Relaxed structures: P-4m2 InGaSb2(100) [zincblende (110)] on P-4m2 Ga2AsP(112) [zincblende (110)]

3 cells of InGaSb2(100) on 2 of Ga2AsP(112), with [011] along [11-1]; the film is strained by +1.7% and +0.2% in the plane and −0.4% along its normal. The learned potential PET-MAD placed the film on the substrate, for up to three pairs of terminations. DFT then relaxed up to 6 Å on each side of the interface, with the rest of the substrate held and the rest of the film rigid, and the same atoms of each slab alone.

The strained slab of P-4m2 InGaSb2(100) [zincblende (110)] alone (15 Ga, 15 In and 30 Sb atoms), relaxed in r2SCAN+rVV10:
60
Lattice="0 7.8446 0 -11.0655 0 0 0 0 33.6" pbc="T T F"
Sb -3.8 1.372 6.585
Sb -0.112 3.987 6.584
Sb -7.49 6.603 6.585
Ga -6.32 1.019 7.443
Ga -2.632 3.634 7.442
Ga -10.01 6.249 7.441
In -2.915 0.116 8.983
In -10.292 2.731 8.982
In -6.604 5.346 8.983
Sb -0.092 0.039 9.178
Sb -7.469 2.654 9.178
Sb -3.781 5.268 9.178
Sb -3.878 1.475 11.285
Sb -0.189 4.09 11.284
Sb -7.566 6.705 11.285
Ga -6.578 1.379 11.359
Ga -2.889 3.995 11.359
Ga -10.266 6.609 11.359
Sb -0.08 0.013 13.536
In -2.898 0.083 13.537
Sb -7.457 2.628 13.536
In -10.275 2.698 13.537
Sb -3.768 5.243 13.536
In -6.587 5.313 13.537
Ga -6.589 1.397 15.751
Sb -3.895 1.501 15.75
Ga -2.901 4.012 15.751
Sb -0.206 4.116 15.75
Ga -10.278 6.627 15.751
Sb -7.583 6.731 15.75
Sb -0.08 0.013 17.964
In -2.898 0.083 17.965
Sb -7.457 2.628 17.964
In -10.275 2.698 17.965
Sb -3.768 5.243 17.964
In -6.587 5.313 17.965
Ga -6.589 1.397 20.179
Sb -3.895 1.501 20.178
Ga -2.901 4.012 20.179
Sb -0.206 4.116 20.178
Ga -10.278 6.627 20.179
Sb -7.583 6.731 20.178
Sb -0.08 0.013 22.392
In -2.898 0.083 22.393
Sb -7.457 2.628 22.392
In -10.275 2.698 22.393
Sb -3.768 5.243 22.392
In -6.587 5.313 22.393
Sb -3.925 1.537 24.602
Sb -0.237 4.152 24.602
Sb -7.614 6.767 24.602
Ga -6.622 1.432 24.658
Ga -2.933 4.046 24.658
Ga -10.31 6.661 24.658
In -10.02 2.338 26.282
In -6.331 4.953 26.282
In -2.643 7.567 26.282
Sb -7.336 2.458 27.021
Sb -3.648 5.073 27.021
Sb -11.025 7.688 27.021

The interface (24 As, 63 Ga, 15 In, 24 P and 30 Sb atoms), relaxed in r2SCAN+rVV10:
156
Lattice="0 7.8446 0 -11.0655 0 0 0 0 57.6" pbc="T T F"
As -8.109 5.832 6.638
As -2.576 5.832 6.638
P -8.148 1.844 6.759
P -2.615 1.844 6.759
Ga -9.244 3.817 7.313
Ga -3.711 3.817 7.313
Ga -9.33 7.78 7.35
Ga -3.797 7.78 7.35
Ga -6.902 1.84 8.778
Ga -1.369 1.84 8.778
Ga -6.939 5.849 8.815
Ga -1.406 5.849 8.815
As -5.54 3.853 8.869
As -0.007 3.853 8.869
P -5.535 7.756 8.908
P -0.003 7.756 8.908
As -8.27 1.891 10.822
As -2.737 1.891 10.822
P -8.279 5.8 10.815
P -2.746 5.8 10.815
Ga -9.654 7.736 10.829
Ga -4.122 7.736 10.829
Ga -9.678 3.877 10.874
Ga -4.145 3.877 10.874
Ga -6.916 1.915 12.828
Ga -1.383 1.915 12.828
P -5.533 3.842 12.794
P 0 3.842 12.794
Ga -6.916 5.769 12.759
Ga -1.383 5.769 12.759
As -5.533 7.764 12.794
As 0 7.764 12.794
Ga -9.682 3.817 14.72
Ga -4.15 3.817 14.72
P -8.299 1.891 14.755
P -2.766 1.891 14.755
As -8.299 5.813 14.755
As -2.766 5.813 14.755
Ga -9.682 7.809 14.789
Ga -4.15 7.809 14.789
Ga -6.916 1.866 16.681
Ga -1.383 1.866 16.681
As -5.533 3.862 16.716
As 0 3.862 16.716
P -5.533 7.784 16.716
P 0 7.784 16.716
Ga -6.916 5.858 16.75
Ga -1.383 5.858 16.75
Ga -9.682 7.76 18.643
Ga -4.15 7.76 18.643
As -8.299 1.911 18.677
As -2.766 1.911 18.677
Ga -9.682 3.907 18.711
Ga -4.15 3.907 18.711
P -8.299 5.833 18.677
P -2.766 5.833 18.677
P -5.533 3.882 20.638
P 0 3.882 20.638
Ga -6.916 5.809 20.604
Ga -1.383 5.809 20.604
As -5.533 7.804 20.638
As 0 7.804 20.638
Ga -6.916 1.956 20.672
Ga -1.383 1.956 20.672
Ga -9.682 0.004 22.634
Ga -4.15 0.004 22.634
P -8.299 1.931 22.599
P -2.766 1.931 22.599
Ga -9.682 3.858 22.565
Ga -4.15 3.858 22.565
As -8.299 5.853 22.599
As -2.766 5.853 22.599
Ga -6.936 1.899 24.501
Ga -1.347 1.858 24.523
As -5.548 3.885 24.519
As -0.001 3.887 24.573
Ga -6.932 5.887 24.626
Ga -1.357 5.904 24.562
P -11.014 7.795 24.595
P -5.554 7.824 24.571
Ga -4.028 3.869 26.392
P -2.804 5.874 26.41
As -8.395 1.948 26.486
As -2.697 1.865 26.523
Ga -4.199 7.783 26.526
Ga -9.748 3.99 26.621
P -8.269 5.825 26.621
Ga -9.65 7.728 26.577
Ga -6.49 1.893 27.872
P -5.289 3.82 28.325
Ga -1.604 5.896 28.406
As -0.056 0.002 28.549
P -0.122 4.016 28.516
Ga -6.732 5.68 28.461
Ga -1.435 2.056 28.624
As -5.413 7.739 28.695
In -2.717 6.687 30.637
In -5.598 2.36 30.759
In -10.045 4.494 30.766
Sb -2.896 1.703 30.874
Sb -7.271 4.681 30.909
Sb -10.857 7.161 31.108
Sb -6.934 0.597 32.756
Ga -9.601 0.685 32.992
Sb -3.536 5.505 33.006
Sb -10.769 3.09 33.051
Ga -2.356 3.055 33.09
Ga -6.217 5.869 33.058
In -6.107 1.859 35.13
In -2.399 7.039 35.105
Sb -10.618 7.227 35.128
Sb -3.292 1.87 35.245
In -9.764 4.547 35.211
Sb -6.971 4.563 35.226
Sb -7.071 0.462 37.384
Ga -9.766 0.566 37.385
Sb -10.76 3.076 37.384
Ga -2.389 3.181 37.385
Sb -3.383 5.691 37.384
Ga -6.077 5.796 37.385
In -6.075 1.879 39.599
Sb -3.256 1.95 39.598
In -9.763 4.494 39.599
Sb -6.945 4.564 39.598
In -2.386 7.109 39.599
Sb -10.633 7.179 39.598
Sb -7.071 0.462 41.812
Ga -9.766 0.566 41.813
Sb -10.76 3.076 41.812
Ga -2.389 3.181 41.813
Sb -3.383 5.691 41.812
Ga -6.077 5.796 41.813
In -6.075 1.879 44.027
Sb -3.256 1.95 44.026
In -9.763 4.494 44.027
Sb -6.945 4.564 44.026
In -2.386 7.109 44.027
Sb -10.633 7.179 44.026
Sb -7.071 0.462 46.24
Ga -9.766 0.566 46.241
Sb -10.76 3.076 46.24
Ga -2.389 3.181 46.241
Sb -3.383 5.691 46.24
Ga -6.077 5.796 46.241
Sb -3.291 1.901 48.402
Sb -6.979 4.516 48.402
Sb -10.668 7.131 48.402
In -6.121 1.819 48.554
In -9.81 4.434 48.554
In -2.433 7.048 48.554
Ga -9.52 0.918 50.125
Ga -2.143 3.533 50.125
Ga -5.832 6.148 50.125
Sb -6.99 0.58 50.965
Sb -10.679 3.195 50.965
Sb -3.302 5.809 50.965

The strained slab of P-4m2 InGaSb2(100) [zincblende (110)] alone (15 Ga, 15 In and 30 Sb atoms), relaxed in r2SCAN+rVV10:
60
Lattice="0 7.8446 0 -11.0655 0 0 0 0 33.6" pbc="T T F"
Sb -3.136 2.13 6.604
Sb -6.824 4.745 6.604
Sb -10.513 7.36 6.604
In -5.83 2.237 7.322
In -9.519 4.852 7.321
In -2.142 7.467 7.322
Sb -7.101 0.421 9.002
Ga -9.8 0.517 8.964
Sb -10.79 3.035 9.001
Ga -2.423 3.133 8.965
Ga -6.112 5.747 8.964
Sb -3.413 5.65 9.002
In -6.09 1.866 11.216
Sb -3.263 1.951 11.218
In -9.779 4.481 11.216
Sb -6.951 4.566 11.218
In -2.402 7.096 11.216
Sb -10.64 7.18 11.218
Sb -7.086 0.452 13.431
Ga -9.78 0.556 13.431
Sb -10.774 3.067 13.431
Ga -2.403 3.171 13.431
Sb -3.397 5.681 13.431
Ga -6.091 5.786 13.431
In -6.089 1.869 15.646
Sb -3.271 1.94 15.645
In -9.777 4.484 15.646
Sb -6.959 4.555 15.645
In -2.401 7.099 15.646
Sb -10.648 7.17 15.645
Sb -7.086 0.452 17.859
Ga -9.78 0.556 17.86
Sb -10.774 3.067 17.859
Ga -2.403 3.171 17.86
Sb -3.397 5.681 17.859
Ga -6.091 5.786 17.86
In -6.089 1.869 20.074
Sb -3.271 1.94 20.073
In -9.777 4.484 20.074
Sb -6.959 4.555 20.073
In -2.401 7.099 20.074
Sb -10.648 7.17 20.073
Sb -7.086 0.452 22.287
Ga -9.78 0.556 22.288
Sb -10.774 3.067 22.287
Ga -2.403 3.171 22.288
Sb -3.397 5.681 22.287
Ga -6.091 5.786 22.288
Sb -3.305 1.892 24.448
Sb -6.993 4.506 24.448
Sb -10.682 7.121 24.448
In -6.135 1.809 24.601
In -9.824 4.424 24.601
In -2.447 7.039 24.601
Ga -9.534 0.908 26.172
Ga -2.157 3.523 26.172
Ga -5.846 6.138 26.172
Sb -7.004 0.57 27.011
Sb -10.693 3.185 27.011
Sb -3.316 5.8 27.011
